Relaxed structures from a DFT study of Si on In's site at the coherent twin boundary on (111) in InP (F-43m); a rotation twin

They can include metastable forms, forms that only their symmetry keeps from distorting, and reference structures, such as a clean host or a free molecule. Many lattices were held, and may come from another functional. Learned potentials proposed many of the starting structures, and made any amorphous part.

A periodic cell with the fault and a point defect at one site (119 In, 120 P and 1 Si atoms, charge +1), relaxed in r2SCAN:
240
Lattice="12.6145 -7.283 0 0 14.566 0 0 0 34.3467" pbc="T T T"
In 10.565 -3.67 0.011
In 4.154 -0.031 0.01
In 2.051 3.613 0.011
In 10.512 3.701 0.01
In 8.462 7.253 0.01
In 2.104 10.984 0.01
P 0.001 0 2.299
P 6.305 -3.64 2.565
P 10.504 -3.643 2.569
P 4.209 0.008 2.569
P 8.41 0 2.56
P 2.112 3.64 2.569
P 6.311 3.643 2.564
P 10.518 3.634 2.569
P 0.001 7.279 2.564
P 4.206 7.283 2.56
P 8.407 7.291 2.569
P 2.098 10.917 2.569
In 8.401 -4.85 3.437
In 2.097 -1.21 3.361
In 6.313 -1.216 3.43
In 10.512 -1.209 3.43
In 0.001 2.42 3.361
In 4.215 2.433 3.437
In 8.406 2.424 3.429
In 2.104 6.074 3.429
In 6.303 6.067 3.43
In 10.519 6.073 3.361
In 0.001 9.7 3.437
In 4.21 9.707 3.43
P 2.078 -1.199 5.938
P 0.001 2.398 5.938
P 10.539 6.084 5.938
P 8.408 -4.854 6
P 6.304 -1.209 5.995
P 10.51 -1.22 5.995
P 4.208 2.429 6
P 8.417 2.428 5.995
P 2.106 6.063 5.995
P 6.312 6.074 5.995
P 0.001 9.708 6
P 4.2 9.711 5.995
In 4.186 -2.417 6.832
In 0.001 4.833 6.832
In 8.43 4.866 6.833
In 10.515 -6.07 6.851
In 8.405 -2.427 6.866
In 2.102 1.213 6.851
In 6.312 1.218 6.866
In 10.515 1.208 6.866
In 4.212 4.856 6.866
In 2.101 8.491 6.866
In 6.305 8.501 6.866
In 0.001 12.14 6.851
P 10.514 -6.071 9.428
P 4.196 -2.423 9.415
P 8.407 -2.428 9.44
P 2.101 1.212 9.428
P 6.31 1.216 9.44
P 10.514 1.211 9.44
P 0.001 4.844 9.415
P 4.208 4.855 9.44
P 8.42 4.86 9.415
P 2.102 8.494 9.44
P 6.306 8.499 9.44
P 0.001 12.14 9.428
In 8.412 -4.857 10.296
In 2.101 -1.213 10.297
In 6.3 -1.215 10.293
In 10.517 -1.221 10.293
In 0 2.425 10.297
In 4.204 2.426 10.296
In 8.413 2.434 10.293
In 2.098 6.062 10.293
In 6.315 6.068 10.293
In 10.515 6.07 10.297
In 0 9.712 10.296
In 4.202 9.717 10.293
P 8.412 -4.856 12.869
P 2.103 -1.214 12.869
P 6.305 -1.215 12.866
P 10.515 -1.216 12.866
P 0 2.427 12.869
P 4.204 2.427 12.869
P 8.41 2.43 12.866
P 2.1 6.067 12.866
P 6.31 6.068 12.866
P 10.513 6.069 12.869
P 0 9.712 12.869
P 4.205 9.713 12.866
In 6.308 -3.642 13.73
In 10.513 -3.642 13.731
In 0 0 13.73
In 4.205 -0.001 13.731
In 8.41 0 13.722
In 2.102 3.641 13.731
In 6.307 3.641 13.73
In 10.512 3.641 13.731
In 0 7.284 13.73
In 4.205 7.283 13.722
In 8.41 7.282 13.731
In 2.103 10.924 13.731
P 6.308 -3.642 16.305
P 10.512 -3.641 16.306
P 0 0 16.305
P 4.205 0 16.306
P 8.41 0 16.3
P 2.102 3.642 16.306
P 6.306 3.641 16.305
P 10.512 3.642 16.306
P 0 7.284 16.305
P 4.205 7.283 16.3
P 8.41 7.283 16.306
P 2.103 10.925 16.306
In 10.512 -6.069 17.165
In 4.206 -2.428 17.165
In 8.41 -2.426 17.165
In 2.102 1.214 17.165
In 6.308 1.213 17.165
In 10.511 1.213 17.164
In 0 4.856 17.165
In 4.204 4.857 17.164
In 8.409 4.855 17.165
In 2.104 8.496 17.165
In 6.306 8.496 17.165
In 0 12.139 17.165
P 10.512 -6.069 19.743
P 4.205 -2.428 19.743
P 8.41 -2.426 19.743
P 2.102 1.214 19.743
P 6.308 1.213 19.743
P 10.51 1.214 19.743
P 0 4.856 19.743
P 4.204 4.857 19.743
P 8.409 4.855 19.743
P 2.104 8.497 19.743
P 6.306 8.496 19.743
P 0 12.139 19.743
In 8.409 -4.855 20.597
In 2.103 -1.214 20.599
In 6.306 -1.215 20.602
In 10.513 -1.213 20.602
In 0 2.429 20.599
In 4.205 2.428 20.596
In 8.408 2.429 20.602
In 2.1 6.07 20.602
In 6.307 6.068 20.602
In 10.511 6.069 20.599
In 0 9.711 20.596
In 4.206 9.712 20.602
P 8.411 -4.856 23.176
P 2.103 -1.214 23.18
P 6.306 -1.217 23.182
P 10.515 -1.212 23.182
P -0.001 2.43 23.18
P 4.202 2.427 23.176
P 8.406 2.43 23.182
P 2.098 6.071 23.182
P 6.307 6.066 23.182
P 10.51 6.069 23.18
P -0.001 9.713 23.176
P 4.207 9.713 23.182
In 6.313 -3.645 24.046
In 10.51 -3.641 24.038
In -0.001 0 24.031
In 4.205 0.001 24.038
In 8.409 0 24.033
In 2.103 3.642 24.038
In 6.3 3.638 24.046
In 10.512 3.641 24.038
In -0.001 7.291 24.046
In 4.204 7.283 24.033
In 8.408 7.284 24.038
In 2.101 10.924 24.038
P 6.325 -3.652 26.638
P 10.512 -3.637 26.628
P 0 0 26.621
P 4.208 -0.001 26.628
P 8.409 0 26.619
P 2.102 3.646 26.628
P 6.288 3.631 26.638
P 10.508 3.64 26.628
P 0 7.305 26.638
P 4.205 7.283 26.619
P 8.406 7.282 26.628
P 2.105 10.923 26.628
In 8.429 -4.866 27.505
In 2.103 -1.214 27.464
In 6.313 -1.219 27.472
In 10.514 -1.205 27.472
In 0 2.429 27.464
In 4.185 2.417 27.505
In 8.402 2.426 27.472
In 2.1 6.078 27.472
In 6.301 6.064 27.472
In 10.511 6.069 27.464
In 0 9.733 27.505
In 4.213 9.709 27.472
P 8.449 -4.878 30.102
P 2.113 -1.22 30.05
P 6.32 -1.221 30.053
P 10.512 -1.199 30.053
P 0 2.44 30.051
P 4.165 2.405 30.101
P 8.397 2.421 30.053
P 2.102 6.084 30.053
P 6.294 6.062 30.053
P 10.502 6.063 30.051
P 4.218 9.703 30.053
P 0 9.756 30.101
In 10.565 -6.1 30.936
In 4.22 -2.436 30.895
In 8.424 -2.432 30.911
In 2.049 1.183 30.935
In 6.296 1.204 30.911
In 10.51 1.229 30.911
In 8.395 4.847 30.895
In 0 4.873 30.895
In 4.191 4.85 30.911
In 2.105 8.512 30.911
In 6.319 8.488 30.911
In 0 12.2 30.935
P 8.45 -2.457 33.488
P 4.221 -2.437 33.472
P 6.262 1.194 33.488
P 10.518 1.263 33.488
P 4.165 4.826 33.488
P 8.394 4.846 33.472
P 0 4.873 33.472
P 2.097 8.546 33.488
P 6.354 8.477 33.488
P 10.729 -6.194 33.573
P 1.887 1.089 33.572
P 0 12.388 33.572
In 6.328 -3.653 34.342
Si 0.001 0 34.342
In 8.41 0 34.337
In 6.287 3.63 34.342
In 0.001 7.307 34.342
In 4.206 7.283 34.337
